Relaxed structures from a DFT study of pyridine adsorbed on bare W(110)

They can include metastable forms and reference structures, such as a clean host or a free molecule. Learned potentials proposed many of the starting structures, and made any amorphous part.

A slab (C5H5NW64), relaxed in r2SCAN+rVV10 with the first 32 atoms held:
75
Lattice="10.9511 0 0 -3.6504 10.3248 0 0 0 28" pbc="T T F"
W 0.913 1.291 5
W 3.65 1.291 5
W 6.388 1.291 5
W 9.126 1.291 5
W 0 3.872 5
W 2.738 3.872 5
W 5.476 3.872 5
W 8.213 3.872 5
W -0.913 6.453 5
W 1.825 6.453 5
W 4.563 6.453 5
W 7.301 6.453 5
W -1.825 9.034 5
W 0.913 9.034 5
W 3.65 9.034 5
W 6.388 9.034 5
W 0 0 7.235
W 2.738 0 7.235
W 5.476 0 7.235
W 8.213 0 7.235
W -0.913 2.581 7.235
W 1.825 2.581 7.235
W 4.563 2.581 7.235
W 7.301 2.581 7.235
W -1.825 5.162 7.235
W 0.913 5.162 7.235
W 3.65 5.162 7.235
W 6.388 5.162 7.235
W -2.738 7.744 7.235
W 0 7.744 7.235
W 2.738 7.744 7.235
W 5.476 7.744 7.235
W 0.911 1.287 9.472
W 3.643 1.277 9.459
W 6.372 1.294 9.485
W 9.112 1.299 9.483
W 0.004 3.87 9.468
W 2.749 3.86 9.484
W 5.481 3.862 9.48
W 8.21 3.887 9.477
W -0.904 6.45 9.484
W 4.574 6.446 9.481
W 1.829 6.45 9.473
W 7.311 6.461 9.46
W -1.826 9.032 9.484
W 0.919 9.029 9.485
W 3.653 9.03 9.469
W 6.389 9.035 9.473
W -0.884 2.568 11.628
W 1.81 2.575 11.625
W -1.806 5.154 11.628
W 0.923 5.157 11.642
W 3.621 5.187 11.645
W 0.008 7.739 11.647
W 2.749 7.733 11.642
W 8.213 7.74 11.622
W 5.478 7.75 11.632
W -3.645 10.319 11.645
W -0.914 10.318 11.623
W 1.834 10.314 11.63
W 4.579 10.297 11.631
W 4.544 2.561 11.747
W 6.396 5.174 11.729
W 7.351 2.554 11.776
C 4.829 4.328 13.552
C 5.788 2.165 13.832
N 4.648 2.944 13.784
H 3.909 4.899 13.828
C 7.125 2.71 13.948
C 7.254 4.161 13.857
C 6.083 4.991 13.893
H 5.625 1.146 14.184
H 8.188 4.583 14.222
H 6.078 5.921 14.445
H 7.859 2.157 14.52

A slab (C5H5NW64), relaxed in r2SCAN+rVV10 with the first 32 atoms held:
75
Lattice="10.9511 0 0 -3.6504 10.3248 0 0 0 28" pbc="T T F"
W 0.913 1.291 5
W 3.65 1.291 5
W 6.388 1.291 5
W 9.126 1.291 5
W 0 3.872 5
W 2.738 3.872 5
W 5.476 3.872 5
W 8.213 3.872 5
W -0.913 6.453 5
W 1.825 6.453 5
W 4.563 6.453 5
W 7.301 6.453 5
W -1.825 9.034 5
W 0.913 9.034 5
W 3.65 9.034 5
W 6.388 9.034 5
W 0 0 7.235
W 2.738 0 7.235
W 5.476 0 7.235
W 8.213 0 7.235
W -0.913 2.581 7.235
W 1.825 2.581 7.235
W 4.563 2.581 7.235
W 7.301 2.581 7.235
W -1.825 5.162 7.235
W 0.913 5.162 7.235
W 3.65 5.162 7.235
W 6.388 5.162 7.235
W -2.738 7.744 7.235
W 0 7.744 7.235
W 2.738 7.744 7.235
W 5.476 7.744 7.235
W 0.906 1.289 9.476
W 3.633 1.303 9.489
W 6.385 1.29 9.475
W 9.118 1.275 9.453
W 0.004 3.869 9.477
W 2.736 3.879 9.476
W 5.481 3.87 9.47
W 8.224 3.868 9.49
W -0.905 6.444 9.49
W 4.571 6.449 9.482
W 7.308 6.447 9.475
W 1.837 6.465 9.454
W -1.822 9.03 9.47
W 0.912 9.038 9.475
W 3.651 9.033 9.483
W 6.394 9.028 9.482
W 4.582 2.585 11.636
W 7.287 2.574 11.633
W 3.673 5.16 11.626
W 6.407 5.154 11.646
W -2.724 7.729 11.646
W 2.743 7.75 11.62
W 5.485 7.737 11.647
W 0.003 7.759 11.633
W -3.641 10.304 11.626
W -0.91 10.306 11.636
W 1.827 10.323 11.645
W 4.558 10.317 11.619
W 10.024 2.531 11.671
W 0.953 5.19 11.676
W 9.08 5.197 11.727
W 1.847 2.565 11.812
N -0.79 4.438 13.402
C -0.983 3.073 13.783
C 0.434 5.065 13.791
C 0.175 2.236 13.893
C 1.603 4.243 13.9
C 1.514 2.794 13.973
H 0.032 1.239 14.3
H 9.066 2.858 14.344
H 2.499 4.703 14.307
H 0.344 5.99 14.345
H 2.262 2.26 14.547

A slab (C5H5NW64), relaxed in rev-vdW-DF2 with the first 32 atoms held:
75
Lattice="10.9873 0 0 -3.6624 10.3589 0 0 0 28.0924" pbc="T T F"
W 0.916 1.295 5.016
W 3.662 1.295 5.016
W 6.409 1.295 5.016
W 9.156 1.295 5.016
W 0 3.885 5.016
W 2.747 3.885 5.016
W 5.494 3.885 5.016
W 8.24 3.885 5.016
W -0.916 6.474 5.016
W 1.831 6.474 5.016
W 4.578 6.474 5.016
W 7.325 6.474 5.016
W -1.831 9.064 5.016
W 0.916 9.064 5.016
W 3.662 9.064 5.016
W 6.409 9.064 5.016
W 0 0 7.259
W 2.747 0 7.259
W 5.494 0 7.259
W 8.24 0 7.259
W -0.916 2.59 7.259
W 1.831 2.59 7.259
W 4.578 2.59 7.259
W 7.325 2.59 7.259
W -1.831 5.179 7.259
W 0.916 5.179 7.259
W 3.662 5.179 7.259
W 6.409 5.179 7.259
W -2.747 7.77 7.259
W 0 7.77 7.259
W 2.747 7.77 7.259
W 5.494 7.77 7.259
W 0.914 1.292 9.502
W 3.657 1.283 9.488
W 6.394 1.3 9.512
W 9.141 1.306 9.511
W 0.004 3.883 9.496
W 2.759 3.872 9.512
W 5.499 3.875 9.506
W 8.236 3.899 9.505
W -0.907 6.471 9.511
W 1.836 6.471 9.501
W 4.59 6.468 9.508
W 7.335 6.482 9.488
W -1.831 9.062 9.512
W 0.923 9.059 9.512
W 3.665 9.061 9.496
W 6.41 9.066 9.502
W -0.889 2.582 11.661
W 1.817 2.582 11.659
W -1.807 5.177 11.661
W 0.928 5.175 11.676
W 3.635 5.206 11.673
W -2.744 7.771 11.657
W 0.01 7.763 11.68
W 2.76 7.758 11.675
W 5.5 7.781 11.662
W 1.837 10.339 11.661
W 4.588 10.335 11.663
W -3.659 10.356 11.678
W -0.918 10.35 11.66
W 4.569 2.566 11.774
W 7.373 2.563 11.802
W 6.423 5.193 11.752
C 4.84 4.371 13.597
N 4.671 2.981 13.821
C 5.817 2.209 13.893
C 7.273 4.219 13.909
H 3.909 4.938 13.873
C 6.095 5.04 13.938
C 7.155 2.763 13.992
H 5.658 1.182 14.243
H 8.213 4.653 14.272
H 6.087 5.995 14.465
H 7.904 2.21 14.561

A slab (C5H5NW64), relaxed in vdW-DF2 with the first 32 atoms held:
75
Lattice="11.2424 0 0 -3.7475 10.5994 0 0 0 28.7448" pbc="T T F"
W 0.937 1.325 5.133
W 3.747 1.325 5.133
W 6.558 1.325 5.133
W 9.369 1.325 5.133
W 0 3.975 5.133
W 2.811 3.975 5.133
W 5.622 3.975 5.133
W 8.431 3.975 5.133
W -0.937 6.625 5.133
W 1.873 6.625 5.133
W 4.684 6.625 5.133
W 7.495 6.625 5.133
W -1.874 9.274 5.133
W 0.937 9.274 5.133
W 3.747 9.274 5.133
W 6.558 9.274 5.133
W 0 0 7.428
W 2.811 0 7.428
W 5.622 0 7.428
W 8.431 0 7.428
W -0.937 2.65 7.428
W 1.873 2.65 7.428
W 4.684 2.65 7.428
W 7.495 2.65 7.428
W -1.874 5.299 7.428
W 0.937 5.299 7.428
W 3.747 5.299 7.428
W 6.558 5.299 7.428
W -2.811 7.95 7.428
W 0 7.95 7.428
W 2.811 7.95 7.428
W 5.622 7.95 7.428
W 0.935 1.322 9.725
W 3.74 1.313 9.711
W 6.543 1.333 9.742
W 9.352 1.337 9.732
W 0.003 3.974 9.717
W 2.825 3.962 9.737
W 5.628 3.962 9.748
W 8.422 3.987 9.74
W -0.928 6.622 9.732
W 1.88 6.62 9.723
W 4.697 6.615 9.734
W 7.503 6.632 9.715
W -1.874 9.272 9.735
W 0.943 9.269 9.733
W 3.749 9.272 9.715
W 6.56 9.277 9.723
W 1.858 2.641 11.928
W -0.919 2.654 11.935
W -1.842 5.311 11.926
W 0.957 5.295 11.946
W 3.725 5.335 11.95
W 2.829 7.938 11.945
W -2.803 7.957 11.935
W 5.632 7.968 11.931
W -0.944 10.585 11.936
W 1.868 10.571 11.926
W 4.683 10.577 11.935
W 6.582 5.337 12.047
W 0.012 7.944 11.955
W 7.494 10.598 11.951
W 4.655 2.608 12.053
W 7.557 2.605 12.081
C 4.954 4.503 14.004
N 4.809 3.088 14.167
C 5.95 2.344 14.338
H 4.038 5.04 14.298
C 7.279 2.905 14.386
C 7.378 4.36 14.432
C 6.213 5.157 14.363
H 5.796 1.314 14.637
H 8.305 4.8 14.779
H 6.2 6.154 14.779
H 8.05 2.328 14.884
